Relaxed structures: Cmmm Ta5B6(010) on P3121 IrGe4(10-11)

6 cells of Ta5B6(010) on 1 of IrGe4(10-11), with [100] along [1-210]; the film is strained by −1.2% and −4.0% in the plane and +1.6% along its normal. The learned potential PET-MAD placed the film on the substrate, for up to three pairs of terminations. DFT then relaxed up to 6 Å on each side of the interface, with the rest of the substrate held and the rest of the film rigid, and the same atoms of each slab alone.

The interface (72 B, 36 Ge, 9 Ir and 60 Ta atoms), relaxed in r2SCAN+rVV10:
177
Lattice="6.2061 0 0 -3.103 9.4553 0 0 0 50.4" pbc="T T F"
Ge 0.691 6.223 7.34
Ge 3.252 8.835 7.304
Ge 4.151 1.258 7.429
Ge -0.421 8.539 7.784
Ge 3.154 6.462 8.502
Ge -1.09 4.594 8.837
Ge 1.817 3.149 9.056
Ge 0.049 1.354 9.199
Ir 1.16 5.452 9.825
Ir -2.087 8.572 9.804
Ir 4.059 2.448 9.87
Ge 3.321 0.071 10.12
Ge -0.937 6.593 10.728
Ge 1.928 7.713 10.695
Ge 3.352 4.735 10.889
Ge 0.841 0.248 11.995
Ge -0.729 2.275 11.986
Ge 2.622 2.27 11.985
Ge 0.781 4.317 12.017
Ge 0.234 9.37 13.141
Ge -1.193 6.293 13.249
Ge 2.173 7.415 13.273
Ge 3.236 4.497 13.611
Ir 4.086 2.18 14.139
Ir -1.966 8.534 14.211
Ir 0.983 5.432 14.284
Ge 0.126 3.142 14.816
Ge 5.288 0.205 15.239
Ge 1.914 1.317 15.185
Ge 0.249 7.732 15.276
Ge 3.847 3.306 16.384
Ge 2.403 5.408 16.434
Ge -0.371 5.493 16.489
Ge -2.206 7.369 16.46
Ge 0.158 3.019 17.452
Ge 2.329 0.835 17.645
Ge 1.778 9.232 17.81
Ir 4.255 2.209 18.624
Ir 1.01 5.172 18.588
Ir -2.153 8.5 18.648
Ge 0.05 7.475 19.177
Ge 2.086 3.08 19.549
Ge 3.1 6.34 19.483
Ge -1.168 4.42 19.597
Ge 0.112 1.16 19.663
Ta 1.058 5.333 21.337
Ta -2.03 8.481 21.325
Ta 4.176 2.163 21.372
B -0.471 6.926 21.479
B 2.606 6.917 21.525
B 2.637 0.588 21.564
B 5.701 0.572 21.607
B -0.486 3.753 21.57
B 2.622 3.757 21.57
Ta 1.079 2.169 22.001
Ta 4.162 5.351 22.01
Ta 1.053 8.491 22.041
Ta -0.485 6.914 23.847
Ta 2.619 6.911 23.844
Ta 2.618 0.604 23.881
Ta 5.723 0.605 23.873
Ta -0.491 3.762 23.852
Ta 2.616 3.758 23.862
B 1.063 2.184 24.584
B 4.169 5.334 24.583
B 1.068 8.483 24.586
B 4.168 2.184 24.682
B 1.065 5.334 24.674
B -2.037 8.483 24.685
B -0.494 2.185 25.667
B 2.624 2.186 25.668
B -0.479 5.336 25.655
B 2.607 5.337 25.656
B -0.494 8.479 25.666
B 2.626 8.482 25.668
Ta 1.064 0.609 26.445
Ta 4.168 0.6 26.44
Ta 1.065 3.756 26.438
Ta 4.169 3.765 26.438
Ta -2.039 6.904 26.436
Ta 1.064 6.912 26.436
Ta -0.486 2.181 28.271
Ta 2.617 2.181 28.271
Ta -0.486 5.333 28.271
Ta 2.617 5.333 28.271
Ta -0.486 8.485 28.271
Ta 2.617 8.485 28.271
B 1.066 0.606 29.019
B 4.169 0.606 29.019
B 1.066 3.757 29.019
B 4.169 3.757 29.019
B -2.037 6.909 29.019
B 1.066 6.909 29.019
B 2.618 0.606 29.99
B 5.72 0.606 29.99
B -0.486 3.757 29.99
B 2.618 3.757 29.99
B -0.486 6.909 29.99
B 2.617 6.909 29.99
Ta 1.066 2.182 30.899
Ta 4.169 2.182 30.899
Ta 1.066 5.334 30.899
Ta 4.169 5.334 30.899
Ta -2.037 8.485 30.899
Ta 1.066 8.485 30.899
B 2.618 0.606 31.808
B 5.721 0.606 31.808
B -0.485 3.757 31.808
B 2.618 3.757 31.808
B -0.485 6.909 31.808
B 2.618 6.909 31.808
B 1.066 0.606 32.78
B 4.169 0.606 32.78
B 1.066 3.757 32.78
B 4.169 3.757 32.78
B -2.037 6.909 32.78
B 1.066 6.909 32.78
Ta -0.486 2.181 33.528
Ta 2.617 2.181 33.528
Ta -0.486 5.333 33.528
Ta 2.617 5.333 33.528
Ta -0.486 8.484 33.528
Ta 2.617 8.484 33.528
Ta 1.066 0.605 35.354
Ta 4.169 0.605 35.354
Ta 1.066 3.757 35.354
Ta 4.169 3.757 35.354
Ta -2.037 6.909 35.354
Ta 1.066 6.909 35.354
B -0.486 2.181 36.116
B 2.617 2.181 36.116
B -0.486 5.333 36.116
B 2.617 5.333 36.116
B -0.486 8.485 36.116
B 2.617 8.485 36.116
B 1.066 2.181 37.16
B 4.169 2.181 37.16
B 1.066 5.333 37.16
B 4.169 5.333 37.16
B -2.037 8.485 37.16
B 1.066 8.485 37.16
Ta 2.617 0.605 37.923
Ta 5.72 0.605 37.923
Ta -0.486 3.757 37.923
Ta 2.617 3.757 37.923
Ta -0.486 6.909 37.923
Ta 2.617 6.909 37.923
Ta 1.064 2.18 39.749
Ta 4.167 2.18 39.749
Ta 1.064 5.332 39.749
Ta 4.167 5.332 39.749
Ta -2.039 8.483 39.749
Ta 1.064 8.483 39.749
B 2.615 0.604 40.499
B 5.718 0.604 40.499
B -0.488 3.756 40.499
B 2.615 3.756 40.499
B -0.488 6.907 40.499
B 2.615 6.907 40.499
B 1.064 0.603 41.455
B 4.167 0.603 41.455
B 1.064 3.754 41.455
B 4.167 3.754 41.455
B -2.039 6.906 41.455
B 1.064 6.906 41.455
Ta -0.488 2.179 42.426
Ta 2.615 2.179 42.426
Ta -0.488 5.33 42.426
Ta 2.615 5.33 42.426
Ta -0.488 8.482 42.426
Ta 2.615 8.482 42.426
B 1.066 0.604 43.189
B 4.169 0.604 43.189
B 1.066 3.756 43.189
B 4.169 3.756 43.189
B -2.037 6.908 43.189
B 1.066 6.908 43.189

The strained slab of Cmmm Ta5B6(010) alone (72 B and 60 Ta atoms), relaxed in r2SCAN+rVV10:
132
Lattice="6.2061 0 0 -3.103 9.4553 0 0 0 35.84" pbc="T T F"
B 2.609 0.597 7.029
B 5.712 0.597 7.029
B -0.494 3.749 7.029
B 2.609 3.749 7.028
B -0.494 6.9 7.029
B 2.609 6.9 7.029
Ta 1.057 2.173 7.487
Ta 4.16 2.173 7.487
Ta 1.057 5.324 7.487
Ta 4.16 5.324 7.487
Ta -2.046 8.476 7.487
Ta 1.057 8.476 7.487
Ta 2.608 0.597 9.415
Ta 5.711 0.597 9.415
Ta -0.495 3.749 9.414
Ta 2.608 3.749 9.415
Ta -0.495 6.901 9.415
Ta 2.608 6.901 9.414
B 1.057 2.173 10.123
B 4.16 2.173 10.123
B 1.057 5.325 10.123
B 4.16 5.325 10.123
B -2.046 8.476 10.123
B 1.057 8.476 10.123
B -0.495 2.173 11.202
B 2.608 2.173 11.202
B -0.495 5.325 11.202
B 2.608 5.325 11.202
B -0.495 8.476 11.202
B 2.608 8.476 11.202
Ta 1.057 0.597 11.963
Ta 4.16 0.597 11.963
Ta 1.057 3.749 11.963
Ta 4.16 3.749 11.963
Ta -2.046 6.901 11.963
Ta 1.057 6.901 11.963
Ta -0.495 2.173 13.793
Ta 2.608 2.173 13.793
Ta -0.495 5.325 13.793
Ta 2.608 5.325 13.793
Ta -0.495 8.477 13.793
Ta 2.608 8.477 13.793
B 1.057 0.598 14.54
B 4.16 0.598 14.54
B 1.057 3.749 14.54
B 4.16 3.749 14.54
B -2.046 6.901 14.54
B 1.057 6.901 14.54
B 2.609 0.598 15.511
B 5.712 0.598 15.511
B -0.494 3.749 15.511
B 2.609 3.749 15.511
B -0.494 6.901 15.511
B 2.609 6.901 15.511
Ta 1.058 2.174 16.421
Ta 4.16 2.174 16.421
Ta 1.057 5.326 16.421
Ta 4.16 5.326 16.421
Ta -2.046 8.477 16.421
Ta 1.057 8.477 16.421
B 2.609 0.598 17.33
B 5.712 0.598 17.33
B -0.494 3.749 17.33
B 2.609 3.749 17.33
B -0.494 6.901 17.33
B 2.609 6.901 17.33
B 1.058 0.598 18.302
B 4.161 0.598 18.302
B 1.058 3.749 18.302
B 4.161 3.749 18.302
B -2.046 6.901 18.302
B 1.058 6.901 18.302
Ta -0.494 2.173 19.049
Ta 2.609 2.173 19.049
Ta -0.494 5.325 19.049
Ta 2.609 5.325 19.049
Ta -0.494 8.476 19.049
Ta 2.609 8.476 19.049
Ta 1.057 0.597 20.875
Ta 4.16 0.597 20.875
Ta 1.057 3.749 20.875
Ta 4.16 3.749 20.875
Ta -2.046 6.901 20.875
Ta 1.057 6.901 20.875
B -0.494 2.173 21.637
B 2.609 2.173 21.637
B -0.494 5.325 21.637
B 2.609 5.325 21.637
B -0.494 8.477 21.637
B 2.609 8.477 21.637
B 1.057 2.173 22.682
B 4.16 2.173 22.682
B 1.057 5.325 22.682
B 4.16 5.325 22.682
B -2.046 8.477 22.682
B 1.057 8.477 22.682
Ta 2.608 0.597 23.445
Ta 5.711 0.597 23.445
Ta -0.495 3.749 23.445
Ta 2.608 3.749 23.445
Ta -0.495 6.901 23.445
Ta 2.608 6.901 23.445
Ta 1.056 2.172 25.27
Ta 4.159 2.172 25.27
Ta 1.056 5.324 25.27
Ta 4.159 5.324 25.27
Ta -2.047 8.475 25.27
Ta 1.056 8.475 25.27
B 2.606 0.596 26.021
B 5.709 0.596 26.021
B -0.497 3.748 26.021
B 2.606 3.748 26.021
B -0.497 6.899 26.021
B 2.606 6.899 26.021
B 1.055 0.595 26.976
B 4.158 0.595 26.976
B 1.055 3.746 26.976
B 4.158 3.746 26.976
B -2.048 6.898 26.976
B 1.055 6.898 26.976
Ta -0.496 2.171 27.947
Ta 2.607 2.171 27.947
Ta -0.496 5.322 27.947
Ta 2.607 5.322 27.947
Ta -0.496 8.474 27.947
Ta 2.607 8.474 27.947
B 1.057 0.596 28.711
B 4.16 0.596 28.711
B 1.057 3.748 28.711
B 4.16 3.748 28.711
B -2.046 6.9 28.711
B 1.057 6.9 28.711

The interface (72 B, 36 Ge, 9 Ir and 60 Ta atoms), relaxed in r2SCAN+rVV10:
177
Lattice="6.2061 0 0 -3.103 9.4553 0 0 0 50.4" pbc="T T F"
Ge 0.691 6.223 7.497
Ge 3.252 8.835 7.461
Ge 4.151 1.258 7.586
Ge -0.421 8.539 7.942
Ge 3.154 6.462 8.659
Ge -1.09 4.594 8.995
Ge 1.817 3.149 9.213
Ge 0.049 1.354 9.356
Ir 4.059 2.448 10.028
Ir 1.16 5.452 9.983
Ir -2.087 8.572 9.961
Ge 3.321 0.071 10.278
Ge -0.937 6.593 10.886
Ge 1.928 7.713 10.853
Ge 3.352 4.735 11.046
Ge -0.729 2.275 12.143
Ge 2.622 2.27 12.142
Ge 0.841 0.248 12.153
Ge 0.781 4.317 12.174
Ge 0.234 9.37 13.298
Ge -1.193 6.293 13.406
Ge 2.173 7.415 13.43
Ge 3.236 4.497 13.769
Ir 4.086 2.18 14.296
Ir 0.983 5.432 14.442
Ir -1.966 8.534 14.369
Ge 0.127 3.14 14.973
Ge 1.915 1.318 15.341
Ge 5.289 0.207 15.397
Ge 0.25 7.733 15.432
Ge 3.846 3.304 16.542
Ge 2.404 5.407 16.593
Ge -0.371 5.494 16.645
Ge -2.208 7.369 16.617
Ge 0.16 3.019 17.608
Ge 2.326 0.841 17.803
Ge 1.775 9.235 17.966
Ir 1.008 5.173 18.747
Ir 4.255 2.212 18.783
Ir -2.154 8.503 18.805
Ge 0.05 7.475 19.33
Ge 3.096 6.347 19.643
Ge 2.086 3.086 19.711
Ge 0.111 1.162 19.822
Ge -1.167 4.419 19.756
Ta 4.174 2.161 21.53
Ta 1.059 5.334 21.495
Ta -2.028 8.485 21.475
B -0.471 6.927 21.636
B 2.637 0.59 21.728
B -0.486 3.754 21.729
B 2.623 3.76 21.727
B 2.609 6.919 21.685
B 5.702 0.575 21.762
Ta 1.078 2.171 22.15
Ta 4.164 5.353 22.152
Ta 1.053 8.492 22.186
Ta 2.618 0.607 24.033
Ta 5.728 0.609 24.027
Ta -0.489 3.765 24.011
Ta 2.617 3.758 24.015
Ta -0.483 6.915 23.999
Ta 2.621 6.91 24.002
B 1.065 2.187 24.734
B 4.17 5.335 24.733
B 1.07 8.486 24.732
B 4.17 2.184 24.819
B 1.066 5.336 24.809
B -2.034 8.484 24.819
B -0.484 2.186 25.746
B 2.617 2.188 25.747
B -0.485 5.338 25.738
B 2.619 5.336 25.739
B -0.482 8.481 25.744
B 2.62 8.484 25.745
Ta 1.067 0.616 26.667
Ta 4.17 0.597 26.665
Ta 1.068 3.752 26.662
Ta 4.173 3.771 26.664
Ta -2.037 6.9 26.662
Ta 1.066 6.919 26.659
B -0.484 2.183 27.565
B 2.619 2.183 27.565
B -0.484 5.335 27.565
B 2.619 5.335 27.565
B -0.484 8.487 27.565
B 2.619 8.487 27.565
B 1.067 2.183 28.537
B 4.17 2.183 28.537
B 1.067 5.335 28.537
B 4.17 5.335 28.537
B -2.036 8.487 28.537
B 1.067 8.487 28.537
Ta 2.619 0.607 29.285
Ta 5.722 0.607 29.285
Ta -0.485 3.759 29.285
Ta 2.619 3.759 29.285
Ta -0.485 6.91 29.285
Ta 2.619 6.91 29.285
Ta 1.067 2.183 31.111
Ta 4.17 2.183 31.111
Ta 1.067 5.335 31.111
Ta 4.17 5.335 31.111
Ta -2.036 8.486 31.111
Ta 1.067 8.486 31.111
B 2.619 0.607 31.873
B 5.722 0.607 31.873
B -0.484 3.759 31.873
B 2.619 3.759 31.873
B -0.484 6.911 31.873
B 2.619 6.911 31.873
B 1.067 0.607 32.917
B 4.17 0.607 32.917
B 1.067 3.759 32.917
B 4.17 3.759 32.917
B -2.036 6.911 32.917
B 1.067 6.911 32.917
Ta -0.485 2.183 33.68
Ta 2.618 2.183 33.68
Ta -0.485 5.335 33.68
Ta 2.618 5.335 33.68
Ta -0.485 8.486 33.68
Ta 2.618 8.486 33.68
Ta 1.067 0.607 35.506
Ta 4.17 0.607 35.506
Ta 1.067 3.759 35.506
Ta 4.17 3.759 35.506
Ta -2.036 6.911 35.506
Ta 1.067 6.911 35.506
B -0.485 2.183 36.254
B 2.619 2.183 36.254
B -0.485 5.335 36.254
B 2.619 5.335 36.254
B -0.485 8.487 36.254
B 2.618 8.487 36.254
B 1.067 2.183 37.225
B 4.17 2.183 37.225
B 1.067 5.335 37.225
B 4.17 5.335 37.225
B -2.036 8.487 37.225
B 1.067 8.487 37.225
Ta 2.619 0.608 38.134
Ta 5.722 0.608 38.134
Ta -0.484 3.76 38.134
Ta 2.619 3.76 38.134
Ta -0.484 6.911 38.134
Ta 2.619 6.911 38.134
B 1.068 2.183 39.02
B 4.171 2.183 39.02
B 1.068 5.334 39.02
B 4.171 5.334 39.02
B -2.035 8.486 39.02
B 1.068 8.486 39.02
B -0.483 2.183 40.028
B 2.621 2.183 40.028
B -0.483 5.335 40.028
B 2.621 5.335 40.028
B -0.483 8.486 40.028
B 2.621 8.486 40.028
Ta 1.069 0.606 40.718
Ta 4.172 0.606 40.718
Ta 1.069 3.758 40.718
Ta 4.172 3.758 40.718
Ta -2.034 6.91 40.718
Ta 1.069 6.91 40.718
Ta -0.478 2.182 42.612
Ta 2.625 2.182 42.612
Ta -0.478 5.334 42.612
Ta 2.625 5.334 42.612
Ta -0.478 8.486 42.612
Ta 2.625 8.486 42.612
B 1.074 0.606 43.039
B 4.177 0.606 43.039
B 1.074 3.758 43.039
B 4.177 3.758 43.039
B -2.029 6.909 43.039
B 1.074 6.909 43.039

The strained slab of Cmmm Ta5B6(010) alone (72 B and 60 Ta atoms), relaxed in r2SCAN+rVV10:
132
Lattice="6.2061 0 0 -3.103 9.4553 0 0 0 34.56" pbc="T T F"
B 2.611 0.599 6.543
B 5.714 0.599 6.543
B -0.492 3.75 6.543
B 2.611 3.75 6.544
B -0.492 6.902 6.544
B 2.611 6.902 6.543
Ta 1.059 2.175 6.987
Ta 4.162 2.175 6.987
Ta 1.059 5.326 6.987
Ta 4.162 5.326 6.987
Ta -2.044 8.478 6.987
Ta 1.059 8.478 6.987
Ta 2.61 0.599 8.924
Ta 5.713 0.599 8.925
Ta -0.493 3.751 8.924
Ta 2.61 3.751 8.924
Ta -0.493 6.902 8.924
Ta 2.61 6.902 8.924
B 1.058 2.175 9.621
B 4.161 2.175 9.621
B 1.058 5.327 9.621
B 4.161 5.327 9.621
B -2.045 8.478 9.621
B 1.058 8.478 9.621
B -0.493 2.175 10.629
B 2.61 2.175 10.629
B -0.493 5.326 10.629
B 2.61 5.326 10.629
B -0.493 8.478 10.629
B 2.61 8.478 10.629
Ta 1.058 0.599 11.544
Ta 4.161 0.599 11.544
Ta 1.058 3.751 11.544
Ta 4.161 3.751 11.544
Ta -2.045 6.902 11.544
Ta 1.058 6.902 11.544
B -0.493 2.175 12.446
B 2.61 2.175 12.446
B -0.493 5.327 12.446
B 2.61 5.327 12.446
B -0.493 8.478 12.446
B 2.61 8.478 12.446
B 1.058 2.175 13.418
B 4.161 2.175 13.418
B 1.058 5.327 13.418
B 4.161 5.327 13.418
B -2.045 8.478 13.418
B 1.058 8.478 13.418
Ta 2.609 0.598 14.166
Ta 5.712 0.598 14.166
Ta -0.494 3.75 14.166
Ta 2.609 3.75 14.166
Ta -0.494 6.902 14.166
Ta 2.609 6.902 14.166
Ta 1.058 2.175 15.992
Ta 4.161 2.175 15.992
Ta 1.058 5.326 15.992
Ta 4.161 5.326 15.992
Ta -2.045 8.478 15.992
Ta 1.058 8.478 15.992
B 2.609 0.599 16.754
B 5.712 0.599 16.754
B -0.494 3.751 16.754
B 2.609 3.751 16.754
B -0.494 6.902 16.754
B 2.609 6.902 16.754
B 1.058 0.599 17.798
B 4.161 0.599 17.798
B 1.058 3.751 17.798
B 4.161 3.751 17.798
B -2.045 6.902 17.798
B 1.058 6.902 17.798
Ta -0.494 2.175 18.561
Ta 2.609 2.175 18.561
Ta -0.494 5.326 18.561
Ta 2.609 5.326 18.561
Ta -0.494 8.478 18.561
Ta 2.609 8.478 18.561
Ta 1.057 0.599 20.387
Ta 4.16 0.599 20.387
Ta 1.057 3.75 20.387
Ta 4.16 3.75 20.387
Ta -2.046 6.902 20.387
Ta 1.057 6.902 20.387
B -0.494 2.175 21.135
B 2.609 2.175 21.135
B -0.494 5.327 21.135
B 2.609 5.327 21.135
B -0.494 8.479 21.135
B 2.609 8.479 21.135
B 1.058 2.175 22.106
B 4.161 2.175 22.106
B 1.058 5.327 22.106
B 4.161 5.327 22.106
B -2.045 8.478 22.106
B 1.058 8.478 22.106
Ta 2.61 0.599 23.015
Ta 5.713 0.599 23.015
Ta -0.493 3.751 23.015
Ta 2.61 3.751 23.015
Ta -0.493 6.903 23.015
Ta 2.61 6.903 23.015
B 1.059 2.174 23.901
B 4.162 2.174 23.901
B 1.059 5.326 23.901
B 4.162 5.326 23.901
B -2.045 8.478 23.901
B 1.059 8.478 23.901
B -0.492 2.175 24.909
B 2.611 2.175 24.909
B -0.492 5.326 24.909
B 2.611 5.326 24.909
B -0.492 8.478 24.909
B 2.611 8.478 24.909
Ta 1.06 0.598 25.599
Ta 4.163 0.598 25.599
Ta 1.06 3.75 25.599
Ta 4.163 3.75 25.599
Ta -2.043 6.902 25.599
Ta 1.06 6.902 25.599
Ta -0.488 2.174 27.494
Ta 2.615 2.174 27.494
Ta -0.488 5.325 27.494
Ta 2.615 5.325 27.494
Ta -0.488 8.477 27.494
Ta 2.615 8.477 27.494
B 1.064 0.598 27.92
B 4.167 0.598 27.92
B 1.064 3.749 27.92
B 4.167 3.749 27.92
B -2.039 6.901 27.92
B 1.064 6.901 27.92

The interface (72 B, 36 Ge, 9 Ir and 60 Ta atoms), relaxed in r2SCAN+rVV10:
177
Lattice="6.2061 0 0 -3.103 9.4553 0 0 0 50.4" pbc="T T F"
Ge 3.25 6.456 7.583
Ge -0.998 4.513 7.82
Ge 1.815 3.09 7.978
Ge -0.04 1.3 8.112
Ir 1.19 5.4 8.691
Ir -2.166 8.587 8.666
Ge 3.179 0.12 8.795
Ir 4.061 2.445 8.788
Ge -0.87 6.661 9.511
Ge 1.806 7.778 9.465
Ge 3.384 4.737 9.734
Ge 0.866 0.259 10.813
Ge 2.605 2.232 10.822
Ge -0.706 2.256 10.823
Ge 0.785 4.298 10.838
Ge 0.248 9.35 11.887
Ge -1.183 6.306 12.031
Ge 2.166 7.421 12.033
Ge 3.239 4.502 12.38
Ir 4.086 2.18 12.937
Ir -1.966 8.534 13.01
Ir 0.983 5.432 13.083
Ge 0.133 3.115 13.61
Ge 5.276 0.197 13.949
Ge 1.91 1.319 13.973
Ge 0.234 7.697 14.08
Ge 3.823 3.361 15.13
Ge 2.354 5.42 15.21
Ge -2.218 7.384 15.22
Ge -0.435 5.382 15.262
Ge 0.129 2.715 16.269
Ge 2.208 0.894 16.458
Ge 5.126 0.055 16.607
Ir 4.151 2.295 17.351
Ir 0.968 5.333 17.41
Ir -2.063 8.442 17.417
Ge 0.297 7.752 17.458
Ge 3.17 6.315 17.841
Ge 1.955 3.138 17.867
Ge -1.308 4.543 18.044
Ge 4.219 1.94 19.777
Ge 1.058 8.595 19.819
Ge -2.043 8.772 19.792
Ge 1.071 2.074 19.874
Ge 1.058 5.434 19.871
B -0.489 2.243 21.22
B 2.66 2.234 21.218
B -0.487 5.39 21.239
B 2.626 5.393 21.236
B -0.496 8.549 21.231
B 2.638 8.543 21.223
Ta 1.078 0.658 22.137
Ta 4.185 0.657 22.124
Ta 1.081 3.819 22.077
Ta 4.18 3.847 22.058
Ta -2.031 6.94 22.073
Ta 1.068 6.969 22.081
B 2.64 2.248 22.969
B -0.476 2.252 22.972
B -0.461 5.391 22.98
B 2.608 5.392 22.979
B -0.482 8.532 22.98
B 2.632 8.528 22.978
B 1.08 2.243 23.947
B 4.182 2.246 23.943
B 4.178 5.39 23.937
B 1.075 5.393 23.976
B -2.028 8.536 23.952
B 1.075 8.538 23.954
Ta 2.63 0.665 24.719
Ta 5.732 0.664 24.716
Ta -0.478 3.817 24.708
Ta 2.632 3.818 24.705
Ta -0.48 6.963 24.712
Ta 2.629 6.964 24.713
Ta 1.076 2.239 26.544
Ta 4.179 2.239 26.544
Ta 1.076 5.391 26.544
Ta 4.179 5.391 26.544
Ta -2.027 8.543 26.544
Ta 1.076 8.543 26.544
B 2.628 0.664 27.306
B 5.731 0.664 27.306
B -0.475 3.815 27.306
B 2.628 3.815 27.306
B -0.475 6.967 27.306
B 2.628 6.967 27.306
B 1.077 0.663 28.351
B 4.18 0.663 28.351
B 1.077 3.815 28.351
B 4.18 3.815 28.351
B -2.026 6.967 28.351
B 1.077 6.967 28.351
Ta -0.475 2.239 29.113
Ta 2.628 2.239 29.113
Ta -0.475 5.391 29.113
Ta 2.628 5.391 29.113
Ta -0.475 8.543 29.113
Ta 2.628 8.543 29.113
Ta 1.076 0.663 30.94
Ta 4.179 0.663 30.94
Ta 1.076 3.815 30.94
Ta 4.179 3.815 30.94
Ta -2.027 6.967 30.94
Ta 1.076 6.967 30.94
B -0.475 2.24 31.687
B 2.628 2.24 31.687
B -0.475 5.391 31.687
B 2.628 5.391 31.687
B -0.475 8.543 31.687
B 2.628 8.543 31.687
B 1.077 2.24 32.658
B 4.18 2.24 32.658
B 1.077 5.391 32.658
B 4.18 5.391 32.658
B -2.026 8.543 32.658
B 1.077 8.543 32.658
Ta 2.628 0.664 33.568
Ta 5.731 0.664 33.568
Ta -0.475 3.816 33.568
Ta 2.628 3.816 33.568
Ta -0.475 6.968 33.568
Ta 2.628 6.968 33.568
B 1.077 2.24 34.477
B 4.18 2.24 34.477
B 1.077 5.391 34.477
B 4.18 5.391 34.477
B -2.026 8.543 34.477
B 1.077 8.543 34.477
B -0.475 2.24 35.448
B 2.628 2.24 35.448
B -0.475 5.391 35.448
B 2.628 5.391 35.448
B -0.475 8.543 35.448
B 2.628 8.543 35.448
Ta 1.076 0.663 36.196
Ta 4.179 0.663 36.196
Ta 1.076 3.815 36.196
Ta 4.179 3.815 36.196
Ta -2.027 6.967 36.196
Ta 1.076 6.967 36.196
Ta -0.475 2.238 38.018
Ta 2.628 2.238 38.018
Ta -0.475 5.39 38.018
Ta 2.628 5.39 38.018
Ta -0.475 8.541 38.018
Ta 2.628 8.541 38.018
B 1.076 0.662 38.764
B 4.179 0.662 38.764
B 1.076 3.814 38.764
B 4.179 3.814 38.764
B -2.027 6.965 38.764
B 1.076 6.965 38.764
B 2.628 0.661 39.83
B 5.731 0.661 39.83
B -0.475 3.813 39.83
B 2.628 3.813 39.83
B -0.475 6.965 39.83
B 2.628 6.965 39.83
Ta 1.076 2.237 40.54
Ta 4.179 2.237 40.54
Ta 1.076 5.388 40.54
Ta 4.179 5.388 40.54
Ta -2.027 8.54 40.54
Ta 1.076 8.54 40.54
Ta 2.631 0.661 42.446
Ta 5.734 0.661 42.446
Ta -0.472 3.813 42.446
Ta 2.631 3.813 42.446
Ta -0.472 6.965 42.446
Ta 2.631 6.965 42.446
B 1.08 2.237 42.858
B 4.183 2.237 42.858
B 1.08 5.389 42.858
B 4.183 5.389 42.858
B -2.023 8.541 42.858
B 1.08 8.541 42.858

The strained slab of Cmmm Ta5B6(010) alone (72 B and 60 Ta atoms), relaxed in r2SCAN+rVV10:
132
Lattice="6.2061 0 0 -3.103 9.4553 0 0 0 35.84" pbc="T T F"
B -0.488 2.257 7.128
B 2.615 2.257 7.128
B -0.488 5.408 7.128
B 2.615 5.408 7.128
B -0.488 8.56 7.128
B 2.615 8.56 7.128
Ta 1.064 0.681 7.88
Ta 4.167 0.681 7.88
Ta 1.064 3.833 7.88
Ta 4.167 3.833 7.88
Ta -2.039 6.984 7.88
Ta 1.064 6.984 7.88
B -0.488 2.257 8.85
B 2.615 2.257 8.85
B -0.488 5.409 8.85
B 2.615 5.408 8.85
B -0.488 8.56 8.85
B 2.615 8.56 8.85
B 1.064 2.257 9.814
B 4.167 2.257 9.814
B 1.064 5.409 9.814
B 4.167 5.409 9.814
B -2.039 8.56 9.814
B 1.064 8.56 9.814
Ta 2.615 0.681 10.574
Ta 5.718 0.681 10.574
Ta -0.488 3.833 10.574
Ta 2.615 3.833 10.574
Ta -0.488 6.984 10.574
Ta 2.615 6.984 10.574
Ta 1.064 2.257 12.395
Ta 4.167 2.257 12.395
Ta 1.064 5.409 12.395
Ta 4.167 5.409 12.395
Ta -2.039 8.56 12.395
Ta 1.064 8.56 12.395
B 2.616 0.681 13.157
B 5.719 0.681 13.157
B -0.488 3.833 13.157
B 2.616 3.833 13.157
B -0.488 6.984 13.157
B 2.616 6.984 13.157
B 1.064 0.681 14.201
B 4.167 0.681 14.201
B 1.064 3.833 14.201
B 4.167 3.833 14.201
B -2.039 6.984 14.201
B 1.064 6.984 14.201
Ta -0.488 2.257 14.964
Ta 2.615 2.257 14.964
Ta -0.488 5.408 14.964
Ta 2.615 5.408 14.964
Ta -0.488 8.56 14.964
Ta 2.615 8.56 14.964
Ta 1.063 0.681 16.79
Ta 4.167 0.681 16.79
Ta 1.063 3.833 16.79
Ta 4.166 3.833 16.79
Ta -2.04 6.984 16.79
Ta 1.063 6.984 16.79
B -0.488 2.257 17.538
B 2.615 2.257 17.538
B -0.488 5.409 17.538
B 2.615 5.409 17.538
B -0.488 8.561 17.538
B 2.615 8.561 17.538
B 1.064 2.257 18.509
B 4.167 2.257 18.509
B 1.064 5.409 18.509
B 4.167 5.409 18.509
B -2.039 8.561 18.509
B 1.064 8.561 18.509
Ta 2.616 0.681 19.418
Ta 5.719 0.681 19.418
Ta -0.487 3.833 19.418
Ta 2.616 3.833 19.418
Ta -0.487 6.985 19.418
Ta 2.616 6.985 19.418
B 1.065 2.257 20.327
B 4.167 2.257 20.327
B 1.064 5.409 20.327
B 4.167 5.409 20.327
B -2.039 8.56 20.327
B 1.064 8.56 20.327
B -0.487 2.257 21.299
B 2.616 2.257 21.299
B -0.487 5.409 21.299
B 2.616 5.409 21.299
B -0.487 8.56 21.299
B 2.616 8.56 21.299
Ta 1.064 0.681 22.047
Ta 4.167 0.681 22.047
Ta 1.064 3.832 22.047
Ta 4.167 3.832 22.047
Ta -2.039 6.984 22.047
Ta 1.064 6.984 22.047
Ta -0.488 2.255 23.869
Ta 2.615 2.255 23.869
Ta -0.488 5.407 23.869
Ta 2.615 5.407 23.869
Ta -0.488 8.559 23.869
Ta 2.615 8.559 23.869
B 1.064 0.679 24.615
B 4.167 0.679 24.615
B 1.064 3.831 24.615
B 4.167 3.831 24.615
B -2.039 6.983 24.615
B 1.064 6.983 24.615
B 2.615 0.679 25.681
B 5.718 0.679 25.681
B -0.488 3.831 25.681
B 2.615 3.831 25.681
B -0.488 6.982 25.681
B 2.615 6.982 25.681
Ta 1.064 2.254 26.391
Ta 4.167 2.254 26.391
Ta 1.064 5.406 26.391
Ta 4.167 5.406 26.391
Ta -2.039 8.558 26.391
Ta 1.064 8.558 26.391
Ta 2.619 0.679 28.297
Ta 5.722 0.679 28.297
Ta -0.484 3.83 28.297
Ta 2.619 3.83 28.297
Ta -0.484 6.982 28.297
Ta 2.619 6.982 28.297
B 1.068 2.255 28.708
B 4.171 2.255 28.708
B 1.068 5.406 28.708
B 4.171 5.406 28.708
B -2.035 8.558 28.708
B 1.068 8.558 28.708
